Relaxed surfaces of Ba3Ge2Sn4 (Pnma)

Miller indices refer to the conventional cell with roughly a = 9.7 Å, b = 21.8 Å, c = 12.4 Å. A slab's termination, or an adsorbate's site, needn't be the most stable one. Unless it was free, the lattice is the bulk crystal's, which may come from another functional.

A (001) slab (24 Ba, 16 Ge and 32 Sn atoms), relaxed in r2SCAN:
72
Lattice="9.6024 0 0 0 21.7656 0 0 0 26.706" pbc="T T F"
Ba 9.433 12.807 8.134
Ba 9.433 19.842 8.134
Ba 9.459 5.441 8.238
Sn 6.625 0.332 8.306
Sn 6.632 3.258 8.31
Sn 6.632 7.625 8.31
Sn 6.625 10.551 8.306
Sn 6.602 14.875 8.304
Sn 6.602 17.773 8.304
Sn 9.054 1.773 9.031
Sn 9.054 9.11 9.031
Ge 8.809 16.324 9.128
Ba 3.569 1.794 9.385
Ba 3.569 9.088 9.385
Ba 3.56 16.324 9.42
Ge 2.835 5.441 9.816
Ge 2.826 12.717 9.816
Ge 2.826 19.932 9.816
Ge 6.813 1.794 10.702
Ge 6.813 9.089 10.702
Ge 6.744 16.324 10.689
Ba 6.22 12.707 11.34
Ba 6.22 19.942 11.34
Ge 0.738 5.441 11.419
Ba 6.254 5.441 11.367
Sn 0.523 12.673 11.5
Sn 0.523 19.975 11.5
Sn 2.941 4.009 12.151
Sn 2.941 6.874 12.151
Sn 2.948 11.257 12.163
Sn 2.929 14.14 12.187
Sn 2.929 18.508 12.187
Sn 2.948 21.391 12.163
Ba 0.028 16.324 12.47
Ba 0.092 1.871 12.581
Ba 0.092 9.012 12.581
Ba 4.893 1.871 14.125
Ba 4.893 9.012 14.125
Ba 4.829 16.324 14.236
Sn 7.749 11.257 14.543
Sn 7.73 14.14 14.519
Sn 7.73 18.508 14.519
Sn 7.749 21.391 14.543
Sn 7.742 4.009 14.555
Sn 7.742 6.874 14.555
Sn 5.324 12.673 15.206
Sn 5.324 19.975 15.206
Ba 1.453 5.441 15.339
Ge 5.539 5.441 15.287
Ba 1.419 12.707 15.366
Ba 1.419 19.942 15.366
Ge 2.012 1.794 16.004
Ge 2.012 9.089 16.004
Ge 1.942 16.324 16.017
Ge 7.636 5.441 16.89
Ge 7.627 12.717 16.89
Ge 7.627 19.932 16.89
Ba 8.37 1.794 17.321
Ba 8.37 9.088 17.321
Ba 8.362 16.324 17.286
Ge 4.007 16.324 17.578
Sn 4.253 1.773 17.675
Sn 4.253 9.11 17.675
Sn 1.824 0.332 18.4
Sn 1.831 3.258 18.396
Sn 1.831 7.625 18.396
Sn 1.824 10.551 18.4
Sn 1.801 14.875 18.402
Sn 1.801 17.773 18.402
Ba 4.657 5.441 18.468
Ba 4.632 12.807 18.572
Ba 4.632 19.842 18.572

A (010) slab (24 Ba, 16 Ge and 32 Sn atoms), relaxed in r2SCAN:
72
Lattice="9.6024 0 0 0 12.1932 0 0 0 36.8471" pbc="T T F"
Sn 1.573 7.571 7.877
Sn 6.374 10.719 7.877
Sn 4.091 7.085 9.205
Sn 8.893 11.205 9.205
Ba 7.962 7.631 9.428
Ba 3.161 10.659 9.428
Ge 6.669 0.734 9.509
Ge 1.868 5.363 9.509
Ba 0.034 2.428 9.676
Ba 4.836 3.669 9.676
Sn 1.747 7.717 10.859
Sn 6.549 10.573 10.859
Sn 2.899 1.521 11.481
Sn 7.7 4.575 11.481
Ba 4.623 8.422 12.947
Ba 9.424 9.868 12.947
Ge 0.718 0.996 13.067
Ba 6.347 1.215 13.057
Ba 1.546 4.881 13.057
Ge 5.519 5.1 13.067
Ge 7.57 6.755 13.077
Ge 2.769 11.535 13.077
Sn 3.005 1.737 14.364
Sn 7.806 4.36 14.364
Sn 1.779 7.876 15.191
Sn 6.58 10.414 15.191
Ge 6.725 0.578 16.621
Ba 0.147 2.392 16.555
Ba 4.948 3.705 16.555
Ge 1.924 5.518 16.621
Sn 4.223 7.173 16.61
Ba 8.112 7.302 16.624
Ba 3.311 10.988 16.624
Sn 9.024 11.117 16.61
Sn 1.822 7.836 18.101
Sn 6.623 10.454 18.101
Sn 2.979 1.739 18.746
Sn 7.78 4.358 18.746
Sn 0.578 1.076 20.237
Ba 6.291 1.205 20.223
Ba 1.49 4.892 20.223
Sn 5.379 5.021 20.237
Ge 7.678 6.675 20.226
Ge 2.877 11.615 20.226
Ba 4.654 8.488 20.292
Ba 9.455 9.802 20.292
Sn 3.022 1.779 21.656
Sn 7.824 4.318 21.656
Sn 1.797 7.834 22.483
Sn 6.598 10.456 22.483
Ge 6.833 0.659 23.77
Ge 2.032 5.438 23.77
Ge 4.083 7.093 23.78
Ba 8.057 7.312 23.79
Ba 3.256 10.978 23.79
Ge 8.884 11.197 23.78
Ba 0.179 2.325 23.9
Ba 4.98 3.771 23.9
Sn 1.902 7.618 25.366
Sn 6.703 10.672 25.366
Sn 3.054 1.621 25.988
Sn 7.855 4.476 25.988
Ba 4.767 8.525 27.171
Ba 9.568 9.765 27.171
Ge 7.734 6.83 27.338
Ge 2.933 11.46 27.338
Ba 6.442 1.534 27.419
Ba 1.641 4.562 27.419
Sn 0.71 0.988 27.642
Sn 5.511 5.108 27.642
Sn 3.228 1.474 28.97
Sn 8.029 4.622 28.97

A (011) slab (24 Ba, 16 Ge and 32 Sn atoms), relaxed in r2SCAN:
72
Lattice="9.6024 0 0 0 24.9483 0 0 0 25.6733" pbc="T T F"
Sn 7.47 2.065 7.774
Sn 6.934 14.539 7.774
Ge 1.511 4.685 8.034
Ge 3.29 17.16 8.034
Sn 3.965 5.403 8.961
Ba 4.423 9.223 9.038
Sn 0.836 17.877 8.961
Ba 0.378 21.697 9.038
Sn 6.466 12.006 9.127
Sn 7.937 24.48 9.127
Sn 1.554 7.147 9.168
Sn 3.247 19.621 9.168
Ba 1.252 1.582 9.27
Ba 3.549 14.056 9.27
Ge 5.614 0.961 9.395
Ge 8.79 13.435 9.395
Ba 8.025 5.182 9.484
Ba 6.378 17.656 9.484
Ba 9.433 10.093 10.061
Ba 4.97 22.567 10.061
Ge 7.736 1.869 10.589
Ge 6.668 14.343 10.589
Sn 1.792 4.775 10.846
Sn 3.009 17.249 10.846
Sn 6.628 8.232 11.457
Ge 2.84 10.888 11.474
Sn 7.776 20.706 11.457
Ge 1.961 23.362 11.474
Ba 4.743 2.9 12.018
Ba 0.058 15.374 12.018
Sn 9.111 7.288 12.608
Sn 5.292 19.762 12.608
Sn 1.894 0.816 12.779
Ba 6.226 11.707 12.802
Sn 2.908 13.29 12.779
Ba 8.177 24.181 12.802
Sn 6.695 5.699 12.894
Ba 3.376 7.282 12.871
Sn 7.709 18.173 12.894
Ba 1.425 19.756 12.871
Sn 0.491 11.701 13.066
Sn 4.31 24.175 13.066
Ba 9.544 3.615 13.655
Ba 4.86 16.089 13.655
Ge 6.762 8.101 14.199
Sn 2.975 10.757 14.216
Ge 7.641 20.575 14.199
Sn 1.827 23.231 14.216
Sn 6.593 1.74 14.827
Sn 7.81 14.214 14.827
Ge 2.935 4.646 15.084
Ge 1.866 17.12 15.084
Ba 0.169 8.896 15.612
Ba 4.632 21.37 15.612
Ba 3.224 1.333 16.189
Ba 1.577 13.807 16.189
Ge 0.813 5.554 16.278
Ge 3.989 18.028 16.278
Ba 6.053 4.933 16.403
Ba 8.351 17.407 16.403
Sn 3.136 6.983 16.546
Sn 8.048 11.842 16.505
Sn 1.665 19.457 16.546
Sn 6.355 24.316 16.505
Ba 5.179 9.766 16.635
Ba 9.224 22.24 16.635
Sn 8.767 1.112 16.712
Sn 5.637 13.586 16.712
Ge 6.312 1.829 17.639
Ge 8.091 14.304 17.639
Sn 2.669 4.45 17.9
Sn 2.132 16.924 17.9

A (100) slab (48 Ba, 32 Ge and 64 Sn atoms), relaxed in r2SCAN:
144
Lattice="12.1932 0 0 0 21.7656 0 0 0 35.2938" pbc="T T F"
Ba 9.835 1.81 8.142
Ba 9.835 9.073 8.142
Ba 9.954 16.324 8.202
Sn 1.076 1.859 8.556
Sn 1.076 9.024 8.556
Ge 0.93 16.324 8.836
Sn 7.778 4 9.689
Sn 7.778 6.883 9.689
Sn 7.754 11.254 9.695
Sn 7.785 14.145 9.683
Sn 7.785 18.504 9.683
Sn 7.754 21.394 9.695
Ba 4.711 1.811 9.846
Ba 4.711 9.071 9.846
Ge 5.458 12.721 9.945
Ge 5.458 19.927 9.945
Ge 5.494 5.441 9.99
Ba 4.742 16.324 10.068
Sn 1.652 0.322 10.937
Ge 11.598 1.842 10.904
Ge 11.598 9.041 10.904
Sn 1.652 10.561 10.937
Sn 1.669 3.34 10.964
Sn 1.669 7.543 10.964
Sn 1.636 14.823 10.96
Ge 11.574 16.324 11.031
Sn 1.636 17.826 10.96
Ba 10.923 5.441 11.474
Ba 10.955 12.687 11.506
Ba 10.955 19.962 11.506
Ge 7.215 5.441 11.981
Sn 7.197 12.701 12.174
Sn 7.197 19.947 12.174
Ba 8.482 1.88 12.654
Ba 8.482 9.003 12.654
Ba 8.464 16.324 12.697
Ba 3.788 5.441 12.913
Ba 3.66 12.711 12.924
Ba 3.66 19.937 12.924
Sn 5.023 1.809 13.436
Sn 5.023 9.074 13.436
Ge 5.135 16.324 13.564
Ba 1.185 1.822 14.264
Ba 1.185 9.061 14.264
Ba 1.192 16.324 14.281
Sn 10.428 3.996 14.727
Sn 10.428 6.887 14.727
Sn 10.422 11.221 14.713
Sn 10.44 14.135 14.731
Sn 10.44 18.514 14.731
Sn 10.422 21.428 14.713
Ge 0.557 5.441 14.816
Ge 0.575 12.666 14.823
Ge 0.575 19.982 14.823
Ge 6.691 1.819 15.692
Ge 6.691 9.064 15.692
Sn 4.361 14.879 15.747
Ge 6.692 16.324 15.651
Sn 4.361 17.77 15.747
Sn 4.343 0.366 15.842
Sn 4.347 3.277 15.842
Sn 4.347 7.606 15.842
Sn 4.343 10.517 15.842
Ba 7.289 12.69 16.133
Ba 7.289 19.958 16.133
Ba 7.306 5.441 16.203
Ge 11.2 5.441 16.921
Sn 11.143 12.645 17.131
Sn 11.143 20.003 17.131
Ba 9.77 1.885 17.529
Ba 9.77 8.998 17.529
Ba 9.881 16.324 17.54
Ba 2.312 5.441 17.754
Ba 2.423 12.768 17.765
Ba 2.423 19.881 17.765
Sn 1.05 1.763 18.163
Sn 1.05 9.12 18.163
Ge 0.993 16.324 18.372
Ba 4.887 16.324 19.091
Ba 4.904 1.807 19.161
Ba 4.904 9.076 19.161
Sn 7.832 3.996 19.547
Sn 7.832 6.887 19.547
Sn 7.85 11.249 19.452
Sn 7.846 14.16 19.452
Sn 7.846 18.488 19.452
Sn 7.85 21.399 19.452
Ge 5.502 5.441 19.642
Ge 5.502 12.701 19.601
Ge 5.502 19.947 19.601
Ge 11.618 1.784 20.471
Ge 11.618 9.099 20.471
Ge 11.636 16.324 20.478
Sn 1.771 0.338 20.581
Sn 1.753 3.252 20.563
Sn 1.753 7.631 20.563
Sn 1.771 10.545 20.581
Sn 1.765 14.878 20.567
Sn 1.765 17.77 20.567
Ba 11.001 5.441 21.012
Ba 11.008 12.705 21.03
Ba 11.008 19.944 21.03
Ge 7.059 5.441 21.73
Sn 7.17 12.692 21.857
Sn 7.17 19.956 21.857
Ba 8.533 1.829 22.37
Ba 8.533 9.054 22.37
Ba 8.405 16.324 22.38
Ba 3.729 5.441 22.597
Ba 3.711 12.762 22.639
Ba 3.711 19.886 22.639
Sn 4.996 1.818 23.12
Sn 4.996 9.064 23.12
Ge 4.978 16.324 23.312
Ba 1.238 1.804 23.788
Ba 1.238 9.079 23.788
Ba 1.27 16.324 23.819
Sn 10.557 3.94 24.334
Ge 0.619 5.441 24.263
Sn 10.557 6.943 24.334
Sn 10.524 14.223 24.33
Sn 10.524 18.426 24.33
Sn 10.541 11.205 24.356
Ge 0.596 12.724 24.39
Ge 0.596 19.924 24.39
Sn 10.541 21.444 24.356
Ba 7.451 5.441 25.226
Ge 6.735 1.838 25.349
Ge 6.735 9.044 25.349
Ge 6.699 16.324 25.304
Ba 7.483 12.694 25.447
Ba 7.483 19.954 25.447
Sn 4.439 0.372 25.599
Sn 4.408 3.262 25.61
Sn 4.408 7.621 25.61
Sn 4.439 10.511 25.599
Sn 4.415 14.883 25.604
Sn 4.415 17.765 25.604
Ge 11.263 5.441 26.458
Sn 11.118 12.742 26.738
Sn 11.118 19.907 26.738
Ba 2.239 5.441 27.092
Ba 2.358 12.693 27.151
Ba 2.358 19.956 27.151

A (031) slab (48 Ba, 32 Ge and 64 Sn atoms), relaxed in r2SCAN:
144
Lattice="9.6024 0 0 0 42.5653 0 0 0 27.7101" pbc="T T F"
Ba 0.19 14.884 8.262
Ba 4.611 36.166 8.262
Ba 0.199 0.799 8.364
Ba 4.602 22.081 8.364
Ba 4.6 7.653 8.519
Ba 0.201 28.936 8.519
Sn 2.751 4.802 8.609
Sn 1.828 11.927 8.616
Sn 3.009 19.066 8.581
Sn 2.05 26.085 8.609
Sn 2.973 33.209 8.616
Sn 1.792 40.348 8.581
Ge 2.957 16.419 9.092
Ge 1.845 37.701 9.092
Ge 1.854 9.294 9.175
Ge 2.947 30.577 9.175
Ge 2.978 2.202 9.273
Ge 1.823 23.485 9.273
Sn 4.245 10.879 9.701
Sn 0.582 18.012 9.668
Sn 0.556 32.162 9.701
Sn 4.219 39.295 9.668
Ge 0.756 3.574 9.939
Ge 4.045 24.856 9.939
Sn 6.69 0.064 10.018
Sn 7.762 7.08 10.03
Ba 8.23 10.749 9.999
Sn 6.7 14.215 9.983
Ba 6.203 17.877 9.988
Sn 7.713 21.347 10.018
Sn 6.642 28.363 10.03
Ba 6.174 32.031 9.999
Sn 7.703 35.498 9.983
Ba 8.2 39.16 9.988
Ba 6.182 3.686 10.061
Ba 8.222 24.969 10.061
Sn 2.942 17.966 11.35
Sn 1.859 39.249 11.35
Sn 2.986 3.862 11.425
Sn 1.892 10.879 11.405
Sn 1.815 25.145 11.425
Sn 2.91 32.161 11.405
Ba 3.417 14.181 11.62
Ba 1.384 35.463 11.62
Ba 1.384 7.059 11.692
Sn 9.077 14.146 11.731
Ba 1.417 21.253 11.71
Ba 3.417 28.342 11.692
Sn 5.327 35.429 11.731
Ba 3.384 42.536 11.71
Ge 5.566 7.143 11.762
Sn 5.343 21.245 11.8
Ge 8.838 28.425 11.762
Sn 9.06 42.528 11.8
Ge 6.728 1.373 12.505
Ge 7.688 8.467 12.451
Ge 6.74 15.562 12.452
Ge 7.675 22.656 12.505
Ge 6.716 29.749 12.451
Ge 7.664 36.844 12.452
Sn 7.739 5.758 12.624
Sn 6.642 12.827 12.558
Sn 7.786 19.921 12.565
Sn 6.664 27.041 12.624
Sn 7.762 34.11 12.558
Sn 6.617 41.204 12.565
Ba 0.133 2.993 13.439
Ba 4.718 9.966 13.401
Ba 0.153 17.125 13.427
Ba 4.668 24.275 13.439
Ba 0.083 31.249 13.401
Ba 4.648 38.408 13.427
Ba 4.955 4.157 14.283
Ba 9.519 11.317 14.309
Ba 4.935 18.29 14.271
Ba 9.449 25.44 14.283
Ba 4.885 32.599 14.309
Ba 9.469 39.573 14.271
Sn 2.985 1.362 15.146
Sn 2.938 15.524 15.086
Sn 1.816 22.644 15.146
Sn 1.863 36.807 15.086
Sn 1.84 8.455 15.152
Ge 1.927 19.909 15.205
Sn 2.961 29.738 15.152
Ge 2.874 41.192 15.205
Ge 1.939 5.721 15.259
Ge 2.887 12.816 15.259
Ge 2.863 27.004 15.259
Ge 1.914 34.099 15.259
Sn 0.542 0.037 15.91
Ge 0.765 14.14 15.948
Sn 4.259 21.32 15.91
Ge 4.036 35.423 15.948
Ba 6.218 0.029 16
Sn 4.276 7.137 15.979
Ba 6.185 14.223 16.018
Ba 8.185 21.312 16
Sn 0.525 28.419 15.979
Ba 8.219 35.506 16.018
Ba 8.218 7.102 16.091
Ba 6.185 28.385 16.091
Sn 6.693 10.404 16.305
Sn 7.787 17.42 16.285
Sn 7.711 31.687 16.305
Sn 6.616 38.703 16.285
Sn 7.743 3.317 16.36
Sn 6.661 24.599 16.36
Ba 1.38 17.596 17.649
Ba 3.421 38.879 17.649
Ba 1.402 3.405 17.722
Sn 1.899 7.067 17.727
Ba 3.429 10.534 17.711
Sn 2.961 14.202 17.68
Sn 1.889 21.218 17.692
Ba 3.399 24.688 17.722
Sn 2.902 28.35 17.727
Ba 1.372 31.817 17.711
Sn 1.84 35.485 17.68
Sn 2.912 42.501 17.692
Ge 5.558 17.709 17.771
Ge 8.846 38.992 17.771
Sn 5.383 3.271 18.042
Sn 9.046 10.403 18.009
Sn 9.02 24.553 18.042
Sn 5.357 31.686 18.009
Ge 7.78 19.08 18.437
Ge 6.624 40.363 18.437
Ge 6.655 11.989 18.535
Ge 7.748 33.271 18.535
Ge 7.758 4.864 18.618
Ge 6.646 26.147 18.618
Sn 7.81 2.217 19.129
Sn 6.629 9.356 19.094
Sn 7.552 16.48 19.101
Sn 6.594 23.5 19.129
Sn 7.775 30.639 19.094
Sn 6.851 37.763 19.101
Ba 9.402 13.629 19.191
Ba 5.002 34.912 19.191
Ba 5.001 20.484 19.346
Ba 9.403 41.767 19.346
Ba 4.991 6.399 19.448
Ba 9.413 27.682 19.448
